Relaxed structures from a DFT study of interstitial O at the coincidence interface of Al3Sc(111) with Si-terminated 3C-SiC(111)

They can include metastable forms and reference structures, such as a clean host or a free molecule. Learned potentials proposed many of the starting structures, and made any amorphous part.

A slab (Al72C52OSc24Si52, net moment 10.8 μB), relaxed in r2SCAN with the first 42 atoms held:
201
Lattice="11.5584 0 0 -5.7792 10.0099 0 0 0 35.03" pbc="T T F"
Si 0.038 0.011 13.966
Si 3.166 0.738 13.956
Si 6.247 1.494 13.966
Si 9.35 2.297 14.007
Si 0.934 3.042 13.97
Si 4.047 3.822 13.999
Si 7.133 4.646 13.97
Si -1.353 5.386 13.966
Si 1.764 6.127 13.999
Si 4.901 6.952 13.999
Si -3.546 7.731 13.956
Si -0.467 8.432 13.956
Si 2.645 9.213 13.97
C 1.39 1.29 14.541
C 4.519 2.018 14.539
C -3.136 5.917 14.541
C -0.034 6.62 14.539
C 6.227 8.263 14.539
C -2.209 8.97 14.476
C 0.899 9.693 14.541
C 9.83 0.523 14.655
C 7.574 2.768 14.655
C -0.912 3.6 14.655
C 2.263 4.312 14.652
C 5.369 5.163 14.652
C 3.079 7.427 14.652
Al 4.756 1.57 16.538
Al -0.542 6.639 16.538
Al 6.497 8.692 16.538
Al 1.865 1.313 16.568
Al 10.68 1.352 16.554
Al 7.867 1.618 16.554
Al -2.055 3.921 16.554
Sc 6.381 3.928 16.563
Sc 0.688 4.052 16.563
Al -3.393 6.317 16.568
Sc 3.642 8.921 16.563
Al 0.681 9.271 16.568
Al 3.391 4.073 16.657
Al 5.011 6.259 16.657
Al 2.309 6.569 16.657
Sc -2.209 8.97 16.673
O 6.241 5.981 5.342
Si 2.717 9.215 6.449
Si 3.127 0.758 6.502
Si 6.223 1.542 6.46
Si 9.33 2.332 6.454
Si 0.892 3.063 6.5
Si 6.945 4.857 6.509
Si -1.332 5.383 6.489
Si 1.808 6.124 6.464
Si 5.145 6.729 6.51
Si -3.511 7.718 6.479
Si -0.417 8.466 6.481
Si -5.768 9.991 6.49
Si 4 3.824 6.582
C 7.518 2.915 6.947
C 3.231 7.377 6.946
C 0.931 9.743 7.048
C 9.789 0.517 7.052
C 1.342 1.266 7.077
C 4.452 2.026 7.094
C -0.887 3.589 7.069
C 2.217 4.339 7.097
C -3.113 5.916 7.074
C 0.025 6.664 7.059
C 6.26 8.189 7.072
C -2.184 8.986 7.078
C 5.263 5.041 7.324
Si 7.549 2.847 8.924
Si 3.169 7.412 8.925
Si 0.918 9.742 8.95
Si 9.795 0.511 8.954
Si 1.345 1.273 8.978
Si 4.46 2.028 8.995
Si -0.886 3.586 8.971
Si 2.224 4.352 8.998
Si -3.104 5.896 8.98
Si 0.02 6.662 8.961
Si 6.245 8.2 8.978
Si -2.199 8.973 8.972
Si 5.313 5.087 9.127
C 8.019 1.036 9.54
C 1.381 7.938 9.54
C 4.919 0.235 9.572
C -0.436 1.794 9.574
C 2.678 2.558 9.589
C 5.79 3.295 9.628
C 8.89 4.096 9.567
C 0.447 4.869 9.584
C 3.544 5.636 9.633
C 6.673 6.399 9.612
C -1.764 7.172 9.565
C 4.468 8.716 9.562
C -3.983 9.486 9.569
Si 4.917 0.229 11.464
Si 8.023 1.023 11.456
Si -0.436 1.792 11.471
Si 2.686 2.555 11.484
Si 5.8 3.292 11.504
Si 8.895 4.086 11.47
Si 0.44 4.871 11.48
Si 3.552 5.641 11.512
Si 6.682 6.414 11.496
Si -1.771 7.173 11.461
Si 1.359 7.937 11.458
Si 4.469 8.722 11.467
Si -3.98 9.493 11.464
C -0.418 8.44 12.045
C 0.016 0.01 12.064
C 3.138 0.765 12.053
C 6.261 1.504 12.077
C 9.348 2.299 12.095
C 0.891 3.084 12.082
C 4.021 3.841 12.104
C 7.117 4.589 12.089
C -1.345 5.367 12.067
C 1.783 6.142 12.104
C 4.893 6.925 12.102
C -3.55 7.692 12.059
C 2.701 9.233 12.068
Al 0.628 2.307 18.894
Sc 3.477 2.301 18.897
Al 6.431 2.31 18.888
Sc 9.351 2.297 18.925
Al 7.925 4.748 18.894
Al -0.738 4.821 18.887
Sc 6.506 7.219 18.896
Sc 0.731 7.384 18.896
Al 2.163 9.848 18.893
Al 5.023 9.772 18.887
Al 2.079 4.807 18.961
Al 5.036 4.755 18.961
Al -2.154 7.299 18.951
Al 3.601 7.341 18.961
Al -3.682 9.76 18.951
Al -0.785 9.853 18.951
Sc 0.668 0.624 21.25
Sc 6.466 0.645 21.25
Sc -2.194 5.625 21.25
Al 3.559 0.628 21.293
Al 9.355 0.623 21.282
Al -0.757 3.137 21.283
Al 2.107 3.135 21.282
Al 5.006 3.127 21.29
Al 7.902 3.132 21.282
Al 0.686 5.648 21.291
Sc 3.574 5.634 21.268
Al 6.47 5.614 21.282
Al -3.642 8.125 21.293
Al -0.754 8.15 21.293
Al 5.03 8.128 21.292
Al 2.142 8.153 21.282
Al -0.763 1.461 23.643
Al 2.123 1.459 23.647
Al 5.019 1.464 23.647
Al 7.907 1.466 23.642
Al -2.201 3.966 23.643
Al 3.573 3.965 23.645
Al -3.644 6.467 23.648
Al -0.759 6.469 23.646
Al 2.129 6.471 23.646
Al 5.022 6.468 23.645
Al -5.094 8.97 23.646
Al 0.684 8.978 23.646
Sc 0.684 3.965 23.654
Sc 6.466 3.966 23.654
Sc -2.204 8.971 23.663
Sc 3.574 8.973 23.655
Sc 3.575 2.298 25.976
Sc 9.354 2.298 25.978
Sc 0.685 7.304 25.976
Sc 6.465 7.303 25.977
Al 0.685 2.327 26.053
Al 6.464 2.325 26.05
Al -0.735 4.787 26.05
Al 2.105 4.786 26.052
Al 5.045 4.786 26.051
Al 7.885 4.787 26.053
Al -2.204 7.331 26.054
Al 3.575 7.333 26.052
Al -3.625 9.791 26.054
Al -0.783 9.793 26.054
Al 2.155 9.791 26.052
Al 4.996 9.792 26.051
Sc 0.685 0.631 28.338
Sc 6.466 0.63 28.338
Sc -2.204 5.634 28.338
Sc 3.576 5.635 28.336
Al 3.576 0.604 28.503
Al 9.356 0.603 28.503
Al -0.735 3.145 28.502
Al 2.109 3.146 28.501
Al 5.043 3.146 28.5
Al 7.887 3.147 28.502
Al 0.689 5.609 28.502
Al 6.467 5.611 28.503
Al -3.625 8.149 28.501
Al 2.152 8.149 28.502
Al -0.781 8.152 28.5
Al 4.998 8.151 28.5
